Relaxed structures from a DFT study of an adatom of O on free-standing monolayer GaS

They can include metastable forms and reference structures, such as a clean host or a free molecule. Learned potentials proposed many of the starting structures, and made any amorphous part.

A slab (Ga72OS72, charge -1, net moment 1 μB), relaxed in HSE06:
145
Lattice="21.5908 0 0 -10.7954 18.6982 0 0 0 21" pbc="T T F"
S 7.182 2.081 7.915
S 10.795 2.079 7.899
S 14.409 2.081 7.915
S -1.784 5.17 7.924
S 1.784 5.171 7.924
S 5.391 5.178 7.894
S 8.993 5.186 7.885
S 12.598 5.186 7.885
S 16.2 5.178 7.894
S -3.592 8.305 7.865
S 0 8.311 7.878
S 3.591 8.305 7.865
S 7.193 8.299 7.868
S 10.795 8.3 7.865
S 14.398 8.299 7.868
S -5.391 11.425 7.858
S -1.798 11.433 7.87
S 1.798 11.433 7.87
S 5.391 11.425 7.859
S 8.993 11.422 7.859
S 12.597 11.422 7.859
S -7.189 14.545 7.87
S 7.188 14.544 7.87
S 10.795 14.546 7.862
S -3.598 14.553 7.881
S 0 14.554 7.882
S 3.598 14.553 7.882
S -8.98 17.673 7.925
S -5.399 17.672 7.915
S -1.8 17.669 7.894
S 1.8 17.669 7.895
S 5.399 17.672 7.915
S 8.978 17.672 7.924
S 0 2.012 8.024
S 3.567 2.081 7.968
S 18.024 2.081 7.968
Ga -3.59 6.227 8.949
Ga 3.59 6.227 8.949
Ga 7.188 6.225 8.946
Ga 10.795 6.227 8.942
Ga 14.402 6.225 8.947
Ga -5.392 9.347 8.925
Ga 5.392 9.347 8.925
Ga 8.994 9.346 8.926
Ga 12.597 9.346 8.926
Ga -1.799 9.351 8.936
Ga 1.799 9.351 8.936
Ga -7.193 12.468 8.924
Ga -3.601 12.47 8.933
Ga 0 12.471 8.937
Ga 3.6 12.47 8.934
Ga 7.193 12.468 8.924
Ga 10.795 12.471 8.922
Ga 9.003 15.587 8.95
Ga 12.587 15.587 8.95
Ga 7.195 0.001 8.975
Ga 10.795 0.001 8.963
Ga 14.396 0.001 8.976
Ga 5.376 3.114 8.997
Ga 8.99 3.113 8.964
Ga 12.601 3.113 8.965
Ga 16.215 3.114 8.997
Ga 0 6.238 8.972
Ga -5.405 15.586 8.956
Ga -1.802 15.589 8.951
Ga 1.802 15.589 8.951
Ga 5.404 15.586 8.956
Ga -7.207 18.693 9.012
Ga 7.206 18.693 9.013
Ga -1.766 3.101 9.071
Ga 1.766 3.102 9.071
Ga 10.795 18.602 9.141
Ga 7.196 -0.001 11.435
Ga 10.795 0 11.424
Ga 14.395 -0.001 11.435
Ga 8.991 3.111 11.425
Ga 12.6 3.111 11.425
Ga 7.191 6.227 11.408
Ga 10.795 6.228 11.403
Ga 14.399 6.227 11.408
Ga -3.61 6.266 11.403
Ga 0 6.279 11.432
Ga 3.61 6.266 11.403
Ga 8.995 9.344 11.386
Ga 12.595 9.344 11.386
Ga -5.399 9.358 11.385
Ga -1.804 9.368 11.398
Ga 1.804 9.368 11.398
Ga 5.398 9.358 11.385
Ga -7.189 12.457 11.384
Ga -3.602 12.473 11.395
Ga 0 12.476 11.398
Ga 3.602 12.473 11.395
Ga 7.189 12.456 11.384
Ga 10.795 12.457 11.383
Ga 8.99 15.547 11.399
Ga 12.6 15.547 11.399
Ga -5.404 15.579 11.419
Ga -1.801 15.587 11.412
Ga 1.801 15.587 11.412
Ga 5.403 15.579 11.419
Ga -1.758 3.149 11.535
Ga 1.758 3.149 11.535
Ga 5.371 3.11 11.456
Ga 16.22 3.11 11.457
Ga -7.222 18.682 11.472
Ga 7.222 18.682 11.472
Ga 10.795 18.629 11.616
S 8.993 11.415 12.446
S 12.597 11.415 12.446
S 3.591 2.072 12.541
S 7.2 2.079 12.501
S 10.795 2.079 12.489
S 14.391 2.079 12.501
S 17.999 2.072 12.541
S 5.396 5.211 12.488
S 8.997 5.198 12.476
S 12.594 5.198 12.476
S 16.195 5.211 12.488
S -1.828 5.308 12.505
S 1.828 5.308 12.505
S -3.611 8.347 12.466
S 3.611 8.347 12.466
S 7.196 8.314 12.455
S 10.795 8.31 12.456
S 14.395 8.314 12.455
S 0 8.366 12.477
S -5.396 11.423 12.457
S -1.802 11.444 12.462
S 1.801 11.444 12.462
S 5.395 11.423 12.457
S -7.178 14.499 12.473
S -3.594 14.54 12.472
S 0 14.546 12.472
S 3.593 14.54 12.473
S 7.177 14.499 12.473
S 10.795 14.507 12.464
S -8.928 17.535 12.54
S 8.928 17.535 12.54
S -5.38 17.648 12.5
S 5.379 17.648 12.501
S -1.794 17.657 12.49
S 1.793 17.657 12.491
S 0 2.66 13.006
O 0 1.082 13.142

A slab (Ga72OS72), relaxed in HSE06:
145
Lattice="21.5908 0 0 -10.7954 18.6982 0 0 0 21" pbc="T T F"
S 0 2.084 7.49
S 3.598 2.079 7.496
S 7.197 2.079 7.491
S 10.795 2.079 7.491
S 14.394 2.079 7.496
S 17.992 2.084 7.49
S -1.799 5.193 7.499
S 1.8 5.196 7.494
S 5.398 5.195 7.491
S 8.996 5.195 7.491
S 12.595 5.195 7.491
S 16.193 5.196 7.494
S -3.598 8.311 7.494
S 0 8.311 7.494
S 3.598 8.312 7.493
S 7.197 8.312 7.492
S 10.796 8.312 7.492
S 14.394 8.312 7.493
S -5.398 11.428 7.494
S -1.799 11.428 7.494
S 1.8 11.428 7.494
S 5.398 11.428 7.494
S 8.996 11.429 7.497
S 12.595 11.428 7.494
S -7.199 14.545 7.499
S -3.599 14.544 7.494
S 0.001 14.544 7.494
S 3.601 14.545 7.499
S 7.192 14.541 7.491
S 10.8 14.541 7.491
S -8.992 17.658 7.49
S -5.397 17.661 7.494
S -1.799 17.66 7.492
S 1.799 17.661 7.494
S 5.393 17.658 7.49
S 8.996 17.66 7.5
Ga 0.008 0.006 8.547
Ga 17.984 0.006 8.547
Ga 8.996 15.573 8.546
Ga 3.601 0.001 8.561
Ga 7.198 0.002 8.558
Ga 10.794 0.002 8.558
Ga 14.392 0.001 8.561
Ga -1.799 3.116 8.564
Ga 1.8 3.12 8.561
Ga 5.399 3.119 8.558
Ga 8.996 3.118 8.557
Ga 12.593 3.119 8.558
Ga 16.192 3.12 8.561
Ga -3.6 6.235 8.561
Ga 0.001 6.235 8.561
Ga 3.6 6.235 8.558
Ga 7.197 6.234 8.557
Ga 10.795 6.234 8.557
Ga 14.393 6.235 8.558
Ga 5.398 9.349 8.559
Ga 8.996 9.349 8.559
Ga 12.595 9.349 8.559
Ga -5.398 9.35 8.559
Ga -1.799 9.351 8.56
Ga 1.799 9.35 8.559
Ga -7.197 12.466 8.562
Ga -3.598 12.467 8.56
Ga 0 12.467 8.56
Ga 3.599 12.466 8.562
Ga 7.196 12.465 8.563
Ga 10.797 12.465 8.563
Ga -8.998 15.584 8.565
Ga -5.397 15.584 8.561
Ga -1.799 15.583 8.559
Ga 1.798 15.584 8.561
Ga 5.399 15.584 8.565
Ga 0.058 0.035 11.011
Ga 3.605 0.001 11.024
Ga 7.199 0.002 11.02
Ga 10.793 0.002 11.02
Ga 14.387 0.001 11.024
Ga 17.934 0.035 11.011
Ga 1.802 3.124 11.024
Ga 5.4 3.119 11.019
Ga 8.996 3.118 11.019
Ga 12.593 3.119 11.019
Ga 16.19 3.124 11.024
Ga 19.792 3.112 11.027
Ga -3.599 6.235 11.022
Ga 0.001 6.235 11.022
Ga 3.6 6.236 11.02
Ga 7.197 6.234 11.019
Ga 10.795 6.234 11.019
Ga 14.392 6.236 11.02
Ga 5.397 9.348 11.02
Ga 8.996 9.348 11.02
Ga 12.595 9.348 11.02
Ga -5.397 9.35 11.021
Ga -1.799 9.351 11.021
Ga 1.799 9.35 11.021
Ga -7.197 12.466 11.023
Ga -3.598 12.467 11.021
Ga 0 12.467 11.021
Ga 3.599 12.466 11.023
Ga 7.193 12.462 11.025
Ga 10.799 12.462 11.025
Ga 8.996 15.517 11.01
Ga -5.397 15.584 11.022
Ga -1.799 15.583 11.021
Ga 1.798 15.584 11.022
Ga 5.403 15.586 11.028
Ga 12.59 15.586 11.028
S 8.996 17.661 12.019
S 0.008 2.088 12.1
S 3.601 2.081 12.085
S 7.198 2.08 12.085
S 10.794 2.08 12.085
S 14.391 2.081 12.085
S 17.985 2.088 12.1
S -1.799 5.193 12.085
S 1.802 5.2 12.088
S 5.399 5.196 12.085
S 8.996 5.195 12.084
S 12.594 5.196 12.085
S 16.19 5.2 12.088
S -3.598 8.312 12.087
S 0 8.312 12.087
S 3.599 8.312 12.086
S 7.197 8.31 12.085
S 10.796 8.31 12.085
S 14.394 8.312 12.086
S -5.397 11.428 12.087
S -1.799 11.428 12.086
S 1.799 11.428 12.087
S 5.395 11.423 12.089
S 8.996 11.425 12.086
S 12.597 11.423 12.089
S -7.198 14.545 12.086
S -3.598 14.544 12.087
S 0 14.544 12.087
S 3.6 14.545 12.086
S 7.193 14.534 12.1
S 10.799 14.534 12.101
S -8.984 17.663 12.1
S -5.392 17.661 12.088
S -1.799 17.661 12.086
S 1.794 17.661 12.088
S 5.386 17.663 12.1
O 8.996 17.66 13.51

A slab (Ga72OS72, charge -2), relaxed in HSE06:
145
Lattice="21.5908 0 0 -10.7954 18.6982 0 0 0 21" pbc="T T F"
S 7.173 2.086 7.845
S 10.793 2.082 7.836
S -1.78 5.213 7.843
S 5.388 5.184 7.833
S 8.997 5.188 7.823
S 12.61 5.185 7.83
S -3.587 8.304 7.831
S 0.002 8.319 7.833
S 3.59 8.314 7.802
S 7.195 8.301 7.802
S 10.803 8.297 7.802
S 14.409 8.292 7.816
S -5.387 11.417 7.798
S -1.799 11.435 7.814
S 1.794 11.439 7.809
S 5.389 11.43 7.788
S 8.995 11.418 7.788
S 12.601 11.415 7.792
S -7.181 14.526 7.792
S 7.187 14.544 7.816
S 10.786 14.544 7.805
S -3.6 14.554 7.812
S -0.005 14.558 7.817
S 3.593 14.556 7.817
S -8.95 17.63 7.764
S -5.406 17.679 7.844
S -1.808 17.674 7.828
S 1.797 17.671 7.833
S 14.411 2.079 7.864
S 18.022 2.06 7.897
S 1.78 5.172 7.929
S 16.224 5.176 7.865
S 5.406 17.67 7.871
S 8.991 17.671 7.877
S 0.008 2.018 7.983
S 3.54 2.099 7.95
Ga 7.18 0.006 8.907
Ga 10.79 0.003 8.898
Ga 14.402 -0.001 8.92
Ga 5.368 3.116 8.94
Ga 8.982 3.112 8.898
Ga 12.606 3.11 8.907
Ga 16.242 3.096 8.95
Ga -3.559 6.225 8.944
Ga 3.593 6.241 8.9
Ga 7.187 6.225 8.883
Ga 10.806 6.223 8.881
Ga 14.424 6.215 8.901
Ga -5.381 9.344 8.881
Ga 9 9.345 8.858
Ga 12.608 9.341 8.865
Ga -1.797 9.354 8.897
Ga 1.795 9.357 8.883
Ga 5.392 9.352 8.856
Ga -7.188 12.462 8.86
Ga -3.603 12.473 8.873
Ga -0.005 12.476 8.877
Ga 3.597 12.473 8.868
Ga 7.196 12.466 8.857
Ga 10.798 12.471 8.855
Ga -8.985 15.596 8.861
Ga -5.412 15.59 8.882
Ga -1.809 15.593 8.884
Ga 1.797 15.592 8.888
Ga 5.4 15.588 8.898
Ga 8.994 15.602 8.897
Ga -7.245 18.674 8.94
Ga 18.027 0.002 8.989
Ga -0.022 6.248 8.965
Ga 1.716 3.099 9.077
Ga -1.78 3.153 9.054
Ga 10.859 18.582 9.115
Ga 7.194 6.23 11.344
Ga 10.809 6.226 11.341
Ga 3.631 6.315 11.349
Ga 9.004 9.346 11.318
Ga 12.61 9.341 11.325
Ga -5.38 9.352 11.339
Ga 1.796 9.377 11.344
Ga 5.406 9.375 11.316
Ga -7.191 12.466 11.318
Ga -3.61 12.481 11.335
Ga -0.01 12.483 11.338
Ga 3.594 12.474 11.329
Ga 7.191 12.455 11.316
Ga 10.8 12.462 11.313
Ga -8.999 15.613 11.321
Ga -5.424 15.593 11.345
Ga -1.817 15.594 11.345
Ga 1.788 15.589 11.349
Ga 7.165 0.005 11.366
Ga 10.776 0.002 11.358
Ga 20.042 2.476 11.417
Ga 5.36 3.115 11.397
Ga 8.981 3.112 11.359
Ga 12.602 3.108 11.366
Ga 16.255 3.095 11.411
Ga -3.503 6.208 11.409
Ga 14.433 6.216 11.36
Ga -0.068 6.271 11.431
Ga -1.804 9.372 11.361
Ga 5.386 15.566 11.36
Ga 8.984 15.557 11.355
Ga -7.307 18.668 11.41
Ga 3.583 18.694 11.379
Ga 7.181 18.656 11.462
Ga 21.318 0.2 11.616
Ga 1.758 3.268 11.568
S 7.192 2.083 12.437
S 10.783 2.08 12.422
S 14.38 2.074 12.439
S 5.405 5.223 12.43
S 9.002 5.201 12.408
S 12.602 5.196 12.416
S 16.216 5.199 12.436
S -3.604 8.348 12.42
S 7.202 8.322 12.384
S 10.802 8.31 12.39
S 14.402 8.311 12.401
S 0.008 8.401 12.436
S 3.628 8.388 12.413
S -5.401 11.433 12.397
S 5.396 11.433 12.391
S 8.997 11.415 12.378
S 12.599 11.415 12.38
S -1.81 11.465 12.407
S 1.797 11.46 12.4
S -7.198 14.514 12.387
S 3.574 14.531 12.412
S 7.168 14.486 12.408
S 10.803 14.508 12.382
S -3.61 14.554 12.403
S -0.015 14.556 12.408
S -5.412 17.66 12.418
S -1.817 17.664 12.42
S 1.766 17.656 12.428
S 17.958 2.022 12.522
S 3.591 2.078 12.469
S -1.78 5.263 12.505
S 1.862 5.41 12.474
S -8.999 17.562 12.463
S 5.324 17.608 12.46
S 8.873 17.498 12.553
S 0.141 2.691 13.126
O 0.377 1.117 13.236

A slab (Ga72OS72, charge -2), relaxed in HSE06:
145
Lattice="21.5908 0 0 -10.7954 18.6982 0 0 0 21" pbc="T T F"
S 7.172 2.084 7.844
S 10.792 2.08 7.833
S -1.78 5.211 7.837
S 5.388 5.182 7.831
S 8.996 5.186 7.82
S 12.609 5.183 7.825
S -3.587 8.302 7.826
S 0.002 8.317 7.829
S 3.59 8.312 7.798
S 7.195 8.299 7.798
S 10.803 8.295 7.798
S 14.409 8.291 7.81
S -5.387 11.416 7.795
S -1.8 11.434 7.809
S 1.794 11.438 7.804
S 5.389 11.429 7.783
S 8.995 11.417 7.784
S 12.601 11.414 7.789
S -7.181 14.525 7.791
S 7.188 14.543 7.813
S 10.787 14.543 7.804
S -3.601 14.554 7.811
S -0.005 14.557 7.813
S 3.593 14.555 7.812
S -8.949 17.629 7.767
S -5.406 17.677 7.844
S -1.808 17.673 7.826
S 1.797 17.67 7.829
S 14.411 2.078 7.859
S 18.022 2.059 7.895
S 1.781 5.168 7.928
S 16.224 5.174 7.86
S 5.407 17.67 7.868
S 8.992 17.67 7.874
S 0.009 2.015 7.984
S 3.54 2.097 7.951
Ga 7.18 0.004 8.907
Ga 10.79 0.002 8.895
Ga 5.368 3.115 8.94
Ga 8.982 3.11 8.895
Ga 12.606 3.108 8.903
Ga 16.241 3.094 8.946
Ga -3.558 6.223 8.938
Ga 3.593 6.239 8.897
Ga 7.187 6.223 8.879
Ga 10.805 6.222 8.877
Ga 14.424 6.214 8.895
Ga -5.382 9.342 8.876
Ga 9 9.344 8.854
Ga 12.608 9.34 8.86
Ga -1.797 9.353 8.892
Ga 1.796 9.355 8.878
Ga 5.391 9.351 8.852
Ga -7.188 12.46 8.857
Ga -3.603 12.471 8.87
Ga -0.005 12.474 8.873
Ga 3.597 12.472 8.863
Ga 7.195 12.465 8.853
Ga 10.798 12.47 8.852
Ga -8.984 15.593 8.862
Ga -5.412 15.589 8.882
Ga -1.809 15.591 8.882
Ga 1.797 15.59 8.884
Ga 5.4 15.587 8.895
Ga 8.995 15.602 8.895
Ga -7.244 18.672 8.942
Ga 3.606 18.696 8.916
Ga 18.029 0 8.986
Ga -0.022 6.246 8.96
Ga 1.716 3.097 9.078
Ga -1.78 3.153 9.051
Ga 10.859 18.58 9.116
Ga 7.194 6.229 11.34
Ga 10.809 6.224 11.337
Ga 3.632 6.314 11.346
Ga -5.381 9.349 11.334
Ga 9.004 9.345 11.313
Ga 12.61 9.34 11.32
Ga 1.796 9.376 11.339
Ga 5.406 9.374 11.311
Ga -7.191 12.464 11.316
Ga -3.61 12.479 11.332
Ga -0.01 12.481 11.334
Ga 3.595 12.472 11.324
Ga 7.191 12.453 11.311
Ga 10.8 12.461 11.31
Ga -8.998 15.61 11.322
Ga -5.424 15.592 11.346
Ga -1.816 15.592 11.343
Ga 1.788 15.587 11.345
Ga 7.165 0.003 11.366
Ga 10.777 0 11.355
Ga 20.04 2.481 11.416
Ga 5.361 3.114 11.396
Ga 8.981 3.111 11.356
Ga 12.602 3.107 11.362
Ga 16.253 3.094 11.408
Ga -3.503 6.205 11.403
Ga 14.433 6.215 11.355
Ga -0.069 6.269 11.425
Ga -1.804 9.37 11.356
Ga 5.386 15.565 11.356
Ga 8.984 15.557 11.354
Ga -7.306 18.666 11.412
Ga 3.583 18.693 11.376
Ga 7.182 18.657 11.46
Ga 21.314 0.203 11.617
Ga 1.759 3.266 11.569
S 7.193 2.082 12.436
S 10.784 2.078 12.419
S 14.378 2.072 12.435
S 5.406 5.223 12.427
S 9.002 5.2 12.405
S 12.602 5.195 12.411
S 16.215 5.199 12.431
S -3.604 8.345 12.413
S 7.202 8.321 12.38
S 10.801 8.308 12.386
S 14.401 8.31 12.396
S 0.008 8.399 12.43
S 3.628 8.388 12.408
S -5.4 11.43 12.393
S 5.396 11.432 12.387
S 8.997 11.413 12.374
S 12.598 11.413 12.376
S -1.809 11.462 12.403
S 1.797 11.458 12.395
S -7.197 14.511 12.387
S 3.574 14.53 12.408
S 7.168 14.484 12.403
S 10.802 14.506 12.38
S -3.609 14.551 12.401
S -0.015 14.553 12.404
S -5.411 17.658 12.42
S -1.815 17.662 12.418
S 1.767 17.654 12.425
S 17.956 2.023 12.521
S 3.592 2.077 12.471
S -1.78 5.26 12.501
S 1.861 5.41 12.469
S -8.998 17.558 12.463
S 5.324 17.607 12.456
S 8.871 17.497 12.553
S 0.143 2.689 13.127
O 0.379 1.115 13.233

A slab (Ga72OS72, charge +1, net moment 1 μB), relaxed in rev-vdW-DF2:
145
Lattice="21.6599 0 0 -10.83 18.7581 0 0 0 21" pbc="T T F"
S 0.004 2.097 7.48
S 3.611 2.086 7.495
S 7.219 2.086 7.5
S 10.83 2.086 7.5
S 14.439 2.086 7.494
S 18.046 2.097 7.479
S -1.805 5.212 7.496
S 1.808 5.216 7.485
S 5.414 5.214 7.485
S 9.025 5.215 7.491
S 12.636 5.214 7.485
S 16.241 5.216 7.484
S -3.612 8.339 7.499
S 0.002 8.339 7.499
S 3.61 8.338 7.486
S 7.217 8.335 7.489
S 10.833 8.335 7.489
S 14.44 8.338 7.485
S -5.414 11.465 7.492
S -1.805 11.466 7.496
S 1.804 11.465 7.492
S 5.408 11.46 7.496
S 9.025 11.46 7.524
S 12.642 11.46 7.496
S -7.217 14.591 7.486
S -3.61 14.59 7.486
S 0 14.59 7.486
S 3.607 14.591 7.486
S 7.21 14.593 7.511
S 10.839 14.593 7.51
S -9.013 17.715 7.467
S -5.413 17.714 7.491
S -1.805 17.713 7.494
S 1.803 17.714 7.49
S 5.403 17.715 7.467
S 9.025 17.732 7.473
Ga 0.019 0.01 8.541
Ga 18.031 0.01 8.542
Ga 9.025 15.651 8.54
Ga 3.615 0.001 8.578
Ga 14.435 0 8.577
Ga -1.805 3.127 8.578
Ga 1.81 3.138 8.579
Ga 5.414 3.135 8.579
Ga 9.025 3.133 8.579
Ga 12.636 3.135 8.579
Ga 16.24 3.138 8.578
Ga 7.217 6.25 8.581
Ga 10.833 6.25 8.581
Ga 0.005 6.252 8.581
Ga 3.611 6.256 8.581
Ga 14.438 6.256 8.581
Ga 18.045 6.252 8.581
Ga -1.805 9.382 8.581
Ga 1.81 9.381 8.583
Ga 5.41 9.371 8.582
Ga 9.025 9.355 8.581
Ga 12.64 9.371 8.582
Ga 16.24 9.381 8.583
Ga -7.212 12.51 8.583
Ga -3.61 12.51 8.582
Ga 0 12.51 8.582
Ga 3.602 12.51 8.583
Ga 7.204 12.498 8.581
Ga 10.845 12.498 8.581
Ga -9.003 15.646 8.583
Ga -5.409 15.629 8.582
Ga -1.805 15.626 8.581
Ga 1.799 15.63 8.582
Ga 5.393 15.646 8.583
Ga -3.609 18.755 8.579
Ga -0.001 18.755 8.579
Ga 0.092 0.045 11.006
Ga 3.622 0 11.042
Ga 14.428 0 11.041
Ga 17.958 0.045 11.005
Ga 1.812 3.141 11.041
Ga 5.415 3.135 11.041
Ga 9.025 3.133 11.042
Ga 12.635 3.135 11.04
Ga 16.238 3.141 11.04
Ga 19.855 3.118 11.04
Ga 7.217 6.249 11.042
Ga 10.833 6.249 11.042
Ga 0.004 6.25 11.042
Ga 3.612 6.256 11.042
Ga 14.438 6.256 11.041
Ga 18.046 6.25 11.042
Ga -1.805 9.382 11.044
Ga 1.809 9.38 11.044
Ga 5.409 9.368 11.044
Ga 9.025 9.352 11.043
Ga 12.641 9.368 11.044
Ga 16.241 9.38 11.044
Ga -7.212 12.51 11.044
Ga -3.61 12.509 11.043
Ga 0 12.509 11.043
Ga 3.602 12.51 11.044
Ga 7.2 12.49 11.045
Ga 10.85 12.49 11.046
Ga -9.01 15.645 11.042
Ga -5.41 15.629 11.042
Ga -1.805 15.626 11.042
Ga 1.801 15.629 11.042
Ga 5.399 15.646 11.042
Ga 9.025 15.557 11.014
Ga -3.608 18.756 11.041
Ga -0.002 18.755 11.041
S 9.025 17.74 12.022
S 0.01 2.09 12.134
S 3.612 2.086 12.123
S 7.22 2.086 12.12
S 10.83 2.086 12.12
S 14.438 2.086 12.123
S 18.04 2.091 12.134
S -1.805 5.204 12.123
S 1.809 5.216 12.137
S 5.414 5.213 12.137
S 9.025 5.213 12.131
S 12.636 5.213 12.137
S 16.241 5.216 12.137
S -3.611 8.336 12.125
S 0.001 8.336 12.126
S 3.609 8.335 12.14
S 7.217 8.332 12.136
S 10.833 8.332 12.136
S 14.441 8.335 12.14
S -5.413 11.465 12.134
S -1.805 11.465 12.129
S 1.803 11.465 12.134
S 5.405 11.456 12.131
S 9.025 11.457 12.099
S 12.645 11.456 12.131
S -7.22 14.593 12.138
S -3.61 14.59 12.138
S 0 14.59 12.138
S 3.61 14.593 12.138
S 7.215 14.587 12.116
S 10.835 14.586 12.117
S -9.012 17.722 12.15
S -5.41 17.715 12.131
S -1.805 17.714 12.127
S 1.8 17.715 12.131
S 5.402 17.722 12.149
O 9.022 17.733 13.533

A slab (Ga72OS72), relaxed in rev-vdW-DF2:
145
Lattice="21.6599 0 0 -10.83 18.7581 0 0 0 21" pbc="T T F"
S 5.41 5.195 7.946
S 9.022 5.197 7.94
S 12.637 5.197 7.94
S 16.249 5.195 7.946
S -3.609 8.347 7.911
S 3.608 8.346 7.911
S 7.217 8.322 7.92
S 10.83 8.319 7.92
S 14.442 8.322 7.921
S 0 8.353 7.923
S 9.023 11.449 7.917
S 12.636 11.449 7.917
S -5.413 11.467 7.913
S -1.806 11.481 7.923
S 1.805 11.48 7.923
S 5.413 11.467 7.912
S -7.221 14.591 7.932
S -3.618 14.606 7.943
S 0 14.607 7.936
S 3.617 14.606 7.942
S 7.22 14.591 7.931
S 10.83 14.576 7.934
S 3.587 2.08 8.001
S 7.204 2.083 7.969
S 10.83 2.083 7.956
S 14.455 2.083 7.969
S 18.073 2.081 8
S -1.801 5.213 7.963
S 1.801 5.213 7.963
S -5.438 17.726 7.977
S -1.813 17.727 7.953
S 1.812 17.727 7.953
S 5.437 17.726 7.976
S 0 2.072 8.067
S -9.061 17.725 8.063
S 9.061 17.725 8.062
Ga 10.83 0.001 9.046
Ga 9.02 3.121 9.046
Ga 12.639 3.121 9.046
Ga 7.218 6.244 9.027
Ga 10.83 6.241 9.025
Ga 14.442 6.244 9.027
Ga -3.619 6.273 9.018
Ga 0 6.28 9.033
Ga 3.619 6.272 9.018
Ga -5.418 9.382 9.004
Ga -1.81 9.395 9.011
Ga 1.809 9.394 9.01
Ga 5.417 9.382 9.003
Ga 9.024 9.364 9.009
Ga 12.635 9.364 9.009
Ga -3.616 12.513 9.016
Ga 0 12.52 9.018
Ga 3.616 12.513 9.016
Ga 7.22 12.496 9.008
Ga 10.83 12.484 9.014
Ga 14.439 12.496 9.009
Ga -5.427 15.632 9.046
Ga -1.808 15.64 9.036
Ga 1.807 15.64 9.035
Ga 5.427 15.632 9.045
Ga 3.602 0 9.104
Ga 7.212 0 9.058
Ga 14.448 0 9.057
Ga 18.057 0 9.103
Ga 5.402 3.124 9.069
Ga 16.257 3.124 9.069
Ga -1.81 3.153 9.103
Ga 1.81 3.152 9.103
Ga 9.029 15.59 9.054
Ga 12.631 15.59 9.055
Ga 0 0.021 9.213
Ga 10.83 0 11.506
Ga 5.388 3.121 11.532
Ga 9.018 3.122 11.507
Ga 12.641 3.122 11.506
Ga 16.272 3.121 11.532
Ga 7.218 6.244 11.487
Ga 10.83 6.241 11.485
Ga 14.441 6.244 11.487
Ga -3.64 6.317 11.473
Ga 0 6.333 11.489
Ga 3.64 6.317 11.472
Ga -5.422 9.39 11.463
Ga -1.814 9.412 11.472
Ga 1.814 9.412 11.471
Ga 5.422 9.389 11.462
Ga 9.024 9.357 11.468
Ga 12.635 9.357 11.468
Ga -3.616 12.514 11.477
Ga 0 12.524 11.477
Ga 3.615 12.514 11.476
Ga 7.211 12.473 11.468
Ga 10.83 12.463 11.474
Ga 14.449 12.473 11.469
Ga 9.001 15.523 11.504
Ga 12.659 15.524 11.505
Ga -5.422 15.623 11.508
Ga -1.806 15.639 11.495
Ga 1.806 15.639 11.495
Ga 5.422 15.623 11.507
Ga -3.616 18.755 11.518
Ga 3.616 18.755 11.517
Ga -1.831 3.249 11.562
Ga 1.831 3.248 11.562
Ga -7.239 18.737 11.559
Ga 7.239 18.737 11.558
Ga 10.83 18.555 11.691
S 3.575 2.084 12.644
S 7.21 2.085 12.606
S 10.83 2.084 12.596
S 14.449 2.085 12.606
S 18.084 2.084 12.643
S 5.405 5.226 12.588
S 9.023 5.21 12.586
S 12.636 5.21 12.586
S 16.254 5.226 12.588
S -1.837 5.354 12.597
S 1.836 5.353 12.596
S 7.215 8.333 12.563
S 10.83 8.325 12.567
S 14.444 8.333 12.563
S -3.623 8.384 12.572
S 0 8.404 12.575
S 3.623 8.384 12.572
S 9.018 11.433 12.561
S 12.641 11.433 12.561
S -5.411 11.455 12.568
S -1.807 11.487 12.568
S 1.807 11.487 12.568
S 5.41 11.454 12.568
S -7.193 14.521 12.598
S 7.193 14.52 12.598
S 10.83 14.519 12.595
S -3.607 14.588 12.583
S 0 14.597 12.583
S 3.607 14.588 12.582
S -8.955 17.548 12.648
S 8.954 17.547 12.647
S -5.409 17.704 12.617
S -1.804 17.716 12.598
S 1.804 17.716 12.598
S 5.409 17.704 12.616
S -0.001 2.674 12.938
O -0.003 1.074 13.089
